Relaxed structures: F-43m ZnS(100) on Pnma BaI2(100)

4 cells of ZnS(100) on 1 of BaI2(100), with [010] along [010]; the film is strained by −0.4% and −1.6% in the plane and +1.3% along its normal. The learned potential PET-MAD placed the film on the substrate, for up to three pairs of terminations. DFT then relaxed up to 6 Å on each side of the interface, with the rest of the substrate held and the rest of the film rigid, and the same atoms of each slab alone.

The interface (10 Ba, 20 I, 28 S and 28 Zn atoms), relaxed in r2SCAN+rVV10:
86
Lattice="5.2851 0 0 0 10.6961 0 0 0 56" pbc="T T F"
I 1.314 3.275 7.469
I 1.319 9.797 7.756
Ba 3.964 1.342 8.948
Ba 1.319 6.674 9.3
I 3.966 4.678 10.116
I 3.97 8.885 10.996
I 1.318 1.715 11.566
I 1.321 6.096 12.669
Ba 3.964 4.068 13.634
Ba 1.321 9.416 13.602
I 3.964 0.748 14.566
I 3.964 7.145 15.603
I 1.321 3.551 16.079
I 1.321 9.948 17.116
Ba 1.321 6.629 18.049
Ba 3.964 1.28 18.081
I 3.964 4.6 19.014
I 3.964 8.899 20.051
I 1.321 1.797 20.527
I 1.321 6.096 21.564
Ba 3.964 4.068 22.529
Ba 1.321 9.416 22.497
I 3.964 0.748 23.462
I 3.974 7.086 24.443
I 1.32 3.461 25.025
I 1.312 9.91 26.013
Ba 1.349 6.503 26.692
Ba 3.906 1.513 27.04
I 3.919 4.634 28.638
S 1.312 1.807 29.025
I 4.026 9.603 29.092
S 1.301 7.165 29.457
Zn 0.209 0.56 30.57
Zn 2.408 2.969 30.591
Zn 0.065 5.921 30.775
Zn 2.497 8.377 30.864
S 3.961 1.806 31.904
S 1.297 4.413 32.012
S 3.934 7.105 32.138
S 1.289 9.88 32.096
Zn 2.678 0.511 33.373
Zn 5.234 3.093 33.365
Zn 2.598 5.741 33.427
Zn 5.261 8.501 33.429
S 1.301 1.795 34.742
S 3.954 4.434 34.758
S 1.299 7.13 34.759
S 3.93 9.834 34.763
Zn 5.263 0.45 36.115
Zn 2.62 3.124 36.115
Zn 5.263 5.798 36.115
Zn 2.62 8.472 36.115
S 3.942 1.787 37.475
S 1.299 4.461 37.475
S 3.942 7.135 37.475
S 1.299 9.809 37.475
Zn 2.62 0.45 38.835
Zn 5.263 3.124 38.835
Zn 2.62 5.798 38.835
Zn 5.263 8.472 38.835
S 1.299 1.787 40.195
S 3.942 4.461 40.195
S 1.299 7.135 40.195
S 3.942 9.809 40.195
Zn 5.263 0.45 41.555
Zn 2.62 3.124 41.555
Zn 5.263 5.798 41.555
Zn 2.62 8.472 41.555
S 3.941 1.787 42.899
S 1.299 4.461 42.926
S 3.941 7.135 42.899
S 1.299 9.809 42.926
Zn 2.633 0.47 44.27
Zn 5.244 3.108 44.271
Zn 2.633 5.818 44.27
Zn 5.244 8.456 44.271
S 1.299 1.79 45.644
S 3.94 4.464 45.636
S 1.299 7.138 45.644
S 3.94 9.812 45.636
Zn 0.288 0.144 46.922
Zn 2.308 3.441 46.926
Zn 0.288 5.492 46.922
Zn 2.308 8.789 46.926
S 1.292 4.463 48.54
S 1.292 9.811 48.54

The slab of Pnma BaI2(100) alone (10 Ba and 20 I atoms), relaxed in r2SCAN+rVV10:
30
Lattice="5.2851 0 0 0 10.6961 0 0 0 34.56" pbc="T T F"
I 1.314 3.275 6.683
I 1.319 9.797 6.97
Ba 3.964 1.342 8.162
Ba 1.319 6.674 8.514
I 3.966 4.678 9.33
I 3.97 8.885 10.21
I 1.318 1.715 10.779
I 1.321 6.096 11.883
Ba 3.964 4.068 12.848
Ba 1.321 9.416 12.815
I 3.964 0.748 13.78
I 3.964 7.145 14.817
I 1.321 3.551 15.293
I 1.321 9.948 16.33
Ba 3.964 1.28 17.295
Ba 1.321 6.629 17.263
I 3.964 4.6 18.228
I 3.964 8.899 19.265
I 1.321 1.797 19.741
I 1.321 6.096 20.778
Ba 3.964 4.068 21.743
Ba 1.321 9.416 21.711
I 3.964 0.748 22.676
I 3.965 7.096 23.758
I 1.321 3.553 24.314
I 1.323 10.034 25.219
Ba 3.966 1.306 26.063
Ba 1.325 6.702 26.401
I 3.966 4.45 27.529
I 3.966 8.681 27.876

The strained slab of F-43m ZnS(100) alone (28 S and 28 Zn atoms), relaxed in r2SCAN+rVV10:
56
Lattice="5.2851 0 0 0 10.6961 0 0 0 33.6" pbc="T T F"
S 1.294 1.789 7.077
S 1.294 7.137 7.077
Zn 0.297 0.766 8.706
Zn 2.302 2.8 8.707
Zn 0.297 6.114 8.705
Zn 2.302 8.148 8.707
S 3.941 1.782 10.003
S 1.298 4.458 9.993
S 3.941 7.131 10.003
S 1.298 9.806 9.993
Zn 2.636 0.427 11.368
Zn 5.245 3.14 11.367
Zn 2.636 5.776 11.368
Zn 5.245 8.488 11.367
S 1.297 1.783 12.712
S 3.94 4.457 12.735
S 1.297 7.131 12.712
S 3.94 9.805 12.735
Zn 5.261 0.446 14.08
Zn 2.618 3.12 14.08
Zn 5.261 5.794 14.08
Zn 2.618 8.468 14.08
S 3.94 1.783 15.44
S 1.297 4.457 15.44
S 3.94 7.131 15.44
S 1.297 9.805 15.44
Zn 2.618 0.446 16.799
Zn 5.261 3.12 16.799
Zn 2.618 5.794 16.799
Zn 5.261 8.468 16.799
S 1.297 1.783 18.159
S 3.94 4.457 18.159
S 1.297 7.131 18.159
S 3.94 9.805 18.159
Zn 5.261 0.446 19.519
Zn 2.618 3.12 19.519
Zn 5.261 5.794 19.519
Zn 2.618 8.468 19.519
S 3.939 1.783 20.863
S 1.297 4.457 20.89
S 3.939 7.131 20.863
S 1.297 9.805 20.89
Zn 2.631 0.465 22.235
Zn 5.242 3.103 22.235
Zn 2.631 5.813 22.235
Zn 5.242 8.452 22.235
S 1.297 1.786 23.609
S 3.938 4.46 23.601
S 1.297 7.134 23.609
S 3.938 9.808 23.601
Zn 0.286 0.14 24.887
Zn 2.306 3.437 24.891
Zn 0.286 5.488 24.887
Zn 2.306 8.784 24.891
S 1.29 4.458 26.505
S 1.29 9.806 26.505

The interface (10 Ba, 20 I, 28 S and 28 Zn atoms), relaxed in r2SCAN+rVV10:
86
Lattice="5.2851 0 0 0 10.6961 0 0 0 53.76" pbc="T T F"
I 1.314 3.275 6.788
I 1.319 9.797 7.075
Ba 3.964 1.342 8.267
Ba 1.319 6.674 8.619
I 3.966 4.678 9.436
I 3.97 8.885 10.316
I 1.318 1.715 10.885
I 1.321 6.096 11.988
Ba 1.321 9.416 12.921
Ba 3.964 4.068 12.953
I 3.964 0.748 13.886
I 3.964 7.145 14.923
I 1.321 3.551 15.398
I 1.321 9.948 16.436
Ba 3.964 1.28 17.4
Ba 1.321 6.629 17.368
I 3.964 4.6 18.333
I 3.964 8.899 19.37
I 1.321 1.797 19.846
I 1.321 6.096 20.883
Ba 3.964 4.068 21.848
Ba 1.321 9.416 21.816
I 3.964 0.748 22.781
I 3.959 7.17 23.745
I 1.362 3.574 24.28
I 1.259 10.076 25.316
Ba 1.323 6.626 26.215
Ba 3.865 1.117 26.482
I 4.009 4.428 27.222
I 3.925 8.464 27.628
Zn 4.938 4.6 29.932
Zn 4.888 9.725 29.907
S 3.614 0.756 30.194
S 1.226 3.174 30.285
S 1.252 8.446 30.415
S 3.553 6.135 30.503
Zn 5.057 1.944 31.664
Zn 2.392 9.995 31.711
Zn 2.373 4.597 31.785
Zn 5.064 7.286 31.84
S 1.072 0.622 33.072
S 3.742 3.249 33.091
S 3.73 8.692 33.124
S 1.078 5.928 33.172
Zn 2.401 1.942 34.463
Zn 5.02 4.595 34.487
Zn 2.419 7.31 34.469
Zn 5.066 9.99 34.482
S 3.727 0.611 35.831
S 1.084 3.285 35.831
S 3.727 5.959 35.831
S 1.084 8.633 35.831
Zn 5.048 1.948 37.191
Zn 2.406 4.622 37.191
Zn 5.048 7.296 37.191
Zn 2.406 9.97 37.191
S 1.084 0.611 38.551
S 3.727 3.285 38.551
S 1.084 5.959 38.551
S 3.727 8.633 38.551
Zn 2.406 1.948 39.911
Zn 5.048 4.622 39.911
Zn 2.406 7.296 39.911
Zn 5.048 9.97 39.911
S 3.727 0.611 41.27
S 1.084 3.285 41.27
S 3.727 5.959 41.27
S 1.084 8.633 41.27
Zn 5.046 1.95 42.608
Zn 2.405 4.623 42.63
Zn 5.046 7.298 42.608
Zn 2.405 9.971 42.63
S 1.069 0.623 43.984
S 3.738 3.275 43.985
S 1.069 5.971 43.984
S 3.738 8.623 43.985
Zn 2.401 1.951 45.347
Zn 2.401 7.299 45.347
Zn 5.045 4.626 45.354
Zn 5.045 9.974 45.354
S 3.567 0.462 46.755
S 1.245 3.447 46.756
S 3.567 5.81 46.755
S 1.245 8.795 46.756
Zn 5.054 1.95 46.968
Zn 5.054 7.298 46.968

The strained slab of F-43m ZnS(100) alone (28 S and 28 Zn atoms), relaxed in r2SCAN+rVV10:
56
Lattice="5.2851 0 0 0 10.6961 0 0 0 30.24" pbc="T T F"
Zn 5.041 4.623 6.702
Zn 5.041 9.972 6.701
S 3.562 0.771 6.912
S 1.24 3.13 6.909
S 3.562 6.119 6.913
S 1.24 8.479 6.91
Zn 5.047 1.948 8.311
Zn 2.403 4.621 8.318
Zn 5.048 7.296 8.312
Zn 2.402 9.97 8.318
S 1.069 0.601 9.688
S 3.737 3.296 9.687
S 1.07 5.949 9.688
S 3.737 8.644 9.687
Zn 2.404 1.949 11.033
Zn 2.403 7.296 11.032
Zn 5.046 4.622 11.054
Zn 5.046 9.97 11.055
S 3.722 0.61 12.401
S 1.08 3.284 12.401
S 3.722 5.958 12.401
S 1.08 8.632 12.401
Zn 5.044 1.947 13.761
Zn 2.401 4.621 13.761
Zn 5.044 7.295 13.761
Zn 2.401 9.969 13.761
S 1.08 0.61 15.121
S 3.722 3.284 15.121
S 1.08 5.958 15.121
S 3.722 8.632 15.121
Zn 2.401 1.947 16.481
Zn 5.044 4.621 16.481
Zn 2.401 7.295 16.481
Zn 5.044 9.969 16.481
S 3.722 0.61 17.841
S 1.08 3.284 17.841
S 3.722 5.958 17.841
S 1.08 8.632 17.841
Zn 5.042 1.949 19.178
Zn 2.4 4.622 19.2
Zn 5.042 7.297 19.178
Zn 2.4 9.97 19.2
S 1.064 0.622 20.554
S 3.734 3.274 20.556
S 1.064 5.97 20.554
S 3.734 8.622 20.556
Zn 2.396 1.95 21.917
Zn 5.04 4.625 21.924
Zn 2.396 7.298 21.917
Zn 5.04 9.973 21.924
S 3.562 0.46 23.325
S 1.24 3.445 23.326
S 3.562 5.808 23.325
S 1.24 8.793 23.326
Zn 5.049 1.949 23.539
Zn 5.049 7.297 23.539

The interface (10 Ba, 20 I, 28 S and 28 Zn atoms), relaxed in r2SCAN+rVV10:
86
Lattice="5.2851 0 0 0 10.6961 0 0 0 56" pbc="T T F"
I 3.967 7.319 6.905
I 1.327 10.52 7.807
Ba 1.323 7.028 8.984
Ba 3.968 1.18 9.415
I 3.965 4.558 9.858
I 3.965 8.873 11.092
I 1.325 1.843 11.7
I 1.321 6.096 12.582
Ba 3.964 4.068 13.547
Ba 1.321 9.416 13.514
I 3.964 0.748 14.479
I 3.964 7.145 15.516
I 1.321 3.551 15.992
I 1.321 9.948 17.029
Ba 3.964 1.28 17.994
Ba 1.321 6.629 17.962
I 3.964 4.6 18.927
I 3.964 8.899 19.964
I 1.321 1.797 20.44
I 1.321 6.096 21.477
Ba 3.964 4.068 22.442
Ba 1.321 9.416 22.41
I 3.964 0.748 23.375
I 3.924 7.604 24.33
I 1.347 3.443 24.724
Ba 3.918 1.712 26.682
I 1.29 10.274 26.726
I 4.058 4.964 27.039
Ba 1.383 6.979 27.284
I 1.583 4.325 29.65
S 4.092 7.468 29.66
S 4.328 1.409 29.779
Zn 3.061 5.993 31.063
Zn 5.237 2.948 31.154
Zn 3.059 0.743 31.414
Zn 5.135 8.266 31.411
S 4.136 4.491 32.532
S 1.526 7.157 32.525
S 1.458 1.807 32.617
S 4.108 9.834 32.708
Zn 2.803 3.191 33.923
Zn 0.208 5.787 33.895
Zn 0.198 0.469 34.017
Zn 2.768 8.452 33.996
S 4.119 1.829 35.311
S 1.49 4.485 35.317
S 4.156 7.122 35.298
S 1.495 9.814 35.349
Zn 2.814 0.464 36.675
Zn 0.172 3.139 36.675
Zn 2.814 5.812 36.675
Zn 0.172 8.486 36.675
S 1.493 1.801 38.035
S 4.136 4.475 38.035
S 1.493 7.149 38.035
S 4.136 9.824 38.035
Zn 0.172 0.464 39.395
Zn 2.814 3.139 39.395
Zn 0.172 5.812 39.395
Zn 2.814 8.486 39.395
S 4.136 1.801 40.755
S 1.493 4.475 40.755
S 4.136 7.149 40.755
S 1.493 9.824 40.755
Zn 2.814 0.464 42.115
Zn 0.172 3.139 42.115
Zn 2.814 5.812 42.115
Zn 0.172 8.486 42.115
S 1.493 1.802 43.459
S 4.136 4.475 43.486
S 1.493 7.15 43.459
S 4.136 9.823 43.486
Zn 0.185 0.484 44.83
Zn 2.795 3.122 44.831
Zn 0.185 5.832 44.83
Zn 2.795 8.47 44.831
S 4.136 1.804 46.205
S 1.491 4.478 46.196
S 4.136 7.152 46.205
S 1.491 9.826 46.196
Zn 3.125 0.159 47.483
Zn 5.144 3.455 47.487
Zn 3.125 5.507 47.483
Zn 5.144 8.803 47.487
S 4.128 4.477 49.101
S 4.128 9.825 49.101

The slab of Pnma BaI2(100) alone (10 Ba and 20 I atoms), relaxed in r2SCAN+rVV10:
30
Lattice="5.2851 0 0 0 10.6961 0 0 0 35.84" pbc="T T F"
I 3.967 7.319 6.841
I 1.327 10.52 7.743
Ba 1.323 7.028 8.92
Ba 3.968 1.18 9.35
I 3.965 4.558 9.794
I 3.965 8.873 11.028
I 1.325 1.843 11.636
I 1.321 6.096 12.517
Ba 3.964 4.068 13.482
Ba 1.321 9.416 13.45
I 3.964 0.748 14.415
I 3.964 7.145 15.452
I 1.321 3.551 15.928
I 1.321 9.948 16.965
Ba 3.964 1.28 17.93
Ba 1.321 6.629 17.898
I 3.964 4.6 18.863
I 3.964 8.899 19.9
I 1.321 1.797 20.376
I 1.321 6.096 21.413
Ba 1.321 9.416 22.346
Ba 3.964 4.068 22.378
I 3.964 0.748 23.31
I 3.969 7.191 24.183
I 1.323 3.524 24.79
I 1.322 9.903 26.026
Ba 1.325 6.529 26.47
Ba 3.969 1.667 26.919
I 3.97 5.162 28.07
I 1.329 1.954 28.999
